Relaxed surfaces of CuLi7Ni8Bi8 (Fm-3m)

Miller indices refer to the conventional cell with roughly a = 11.8 Å. A slab's termination, or an adsorbate's site, needn't be the most stable one. Unless it was free, the lattice is the bulk crystal's, which may come from another functional.

A (111) slab (16 Bi, 2 Cu, 14 Li and 16 Ni atoms), relaxed in RPBE with the first 28 atoms held:
48
Lattice="8.65 0 0 -4.325 7.4912 0 0 0 28.5855" pbc="T T F"
Cu 0 0 10.761
Li 4.325 0 10.761
Li -2.163 3.746 10.761
Li 2.163 3.746 10.761
Ni 0 2.33 11.585
Ni -2.307 6.326 11.585
Ni 2.307 6.326 11.585
Bi 0 4.994 12.527
Bi 2.261 1.306 12.608
Bi 6.389 1.306 12.608
Bi 4.325 4.88 12.608
Ni 0 0 13.232
Li 0 2.497 14.293
Li 4.325 2.497 14.293
Li -2.163 6.243 14.293
Li 2.163 6.243 14.293
Ni 0 4.994 15.353
Bi 4.325 0.114 15.978
Bi 2.261 3.689 15.978
Bi 6.389 3.689 15.978
Bi 0 0 16.058
Ni 0 2.664 17
Ni -2.018 6.159 17
Ni 2.018 6.159 17
Li 2.163 1.249 17.824
Li 6.488 1.249 17.824
Cu 0 4.994 17.824
Li 4.325 4.994 17.824
Li 2.259 1.304 7.446
Li 0.049 5.022 7.449
Ni 0.066 0.038 8.432
Bi -0.042 2.595 8.848
Bi -2.099 6.157 8.848
Bi 2.158 6.24 8.832
Bi 4.353 2.513 9.122
Ni 6.615 1.184 9.941
Ni 4.333 5.137 9.941
Ni 2.023 1.168 9.966
Ni 2.032 3.836 18.63
Ni 0.013 7.333 18.63
Ni -2.039 3.817 18.651
Bi 4.346 2.509 19.53
Bi -0.036 2.428 19.739
Bi -2.24 6.246 19.739
Bi 2.325 6.336 19.71
Ni 0.081 5.041 20.181
Li 4.349 0.085 21.181
Li 2.248 3.724 21.181

A (111) slab with H added as an adsorbate (16 Bi, 2 Cu, 1 H, 14 Li and 16 Ni atoms), relaxed in RPBE with the first 38 atoms held:
49
Lattice="8.65 0 0 -4.325 7.4912 0 0 0 28.5855" pbc="T T F"
Li 2.259 1.304 6.196
Li 0.049 5.022 6.199
Ni 0.066 0.038 7.182
Bi -0.042 2.595 7.598
Bi -2.099 6.157 7.598
Bi 2.158 6.24 7.582
Bi 4.353 2.513 7.872
Ni 2.023 1.168 8.716
Ni 6.615 1.184 8.691
Ni 4.333 5.137 8.691
Cu 0 0 9.511
Li 4.325 0 9.511
Li -2.163 3.746 9.511
Li 2.163 3.746 9.511
Ni 0 2.33 10.335
Ni -2.307 6.326 10.335
Ni 2.307 6.326 10.335
Bi 0 4.994 11.277
Bi 2.261 1.306 11.358
Bi 6.389 1.306 11.358
Bi 4.325 4.88 11.358
Ni 0 0 11.982
Li 0 2.497 13.043
Li 4.325 2.497 13.043
Li -2.163 6.243 13.043
Li 2.163 6.243 13.043
Ni 0 4.994 14.103
Bi 4.325 0.114 14.728
Bi 2.261 3.689 14.728
Bi 6.389 3.689 14.728
Bi 0 0 14.808
Ni 0 2.664 15.75
Ni -2.018 6.159 15.75
Ni 2.018 6.159 15.75
Li 2.163 1.249 16.574
Li 6.488 1.249 16.574
Cu 0 4.994 16.574
Li 4.325 4.994 16.574
Ni -2.039 3.817 17.393
Ni 2.033 3.827 17.389
Ni 0.005 7.339 17.389
Bi 4.32 2.494 18.328
Bi -0.044 2.403 18.438
Bi -2.265 6.252 18.438
Bi 2.361 6.357 18.355
Ni 0.084 5.042 18.99
Li 2.036 3.903 20.025
Li 0.073 7.302 20.025
H 0.392 5.22 20.512

A (111) slab with H added as an adsorbate (16 Bi, 2 Cu, 1 H, 14 Li and 16 Ni atoms), relaxed in RPBE with the first 38 atoms held:
49
Lattice="8.65 0 0 -4.325 7.4912 0 0 0 28.5855" pbc="T T F"
Li 4.349 0.085 6.155
Li 2.248 3.724 6.155
Ni 0.081 5.041 7.155
Bi -0.036 2.428 7.597
Bi -2.24 6.246 7.597
Bi 2.325 6.336 7.626
Bi 4.346 2.509 7.806
Ni -2.039 3.817 8.685
Ni 2.032 3.836 8.706
Ni 0.013 7.333 8.706
Li 2.163 1.249 9.511
Li 6.488 1.249 9.511
Cu 0 4.994 9.511
Li 4.325 4.994 9.511
Ni 0 2.664 10.335
Ni -2.018 6.159 10.335
Ni 2.018 6.159 10.335
Bi 0 0 11.277
Bi 4.325 0.114 11.358
Bi 2.261 3.689 11.358
Bi 6.389 3.689 11.358
Ni 0 4.994 11.982
Li 0 2.497 13.043
Li 4.325 2.497 13.043
Li -2.163 6.243 13.043
Li 2.163 6.243 13.043
Ni 0 0 14.103
Bi 2.261 1.306 14.728
Bi 6.389 1.306 14.728
Bi 4.325 4.88 14.728
Bi 0 4.994 14.808
Ni 0 2.33 15.75
Ni -2.307 6.326 15.75
Ni 2.307 6.326 15.75
Cu 0 0 16.574
Li 4.325 0 16.574
Li -2.163 3.746 16.574
Li 2.163 3.746 16.574
Ni 2.04 1.178 17.359
Ni 6.614 1.179 17.378
Ni 4.329 5.139 17.378
Bi 4.335 2.505 18.229
Bi -0.049 2.596 18.423
Bi -2.104 6.155 18.423
Bi 2.181 6.255 18.501
Ni 0.086 0.053 18.994
Li 0.033 5.02 19.834
Li 2.076 1.2 19.974
H 0.445 0.254 20.481
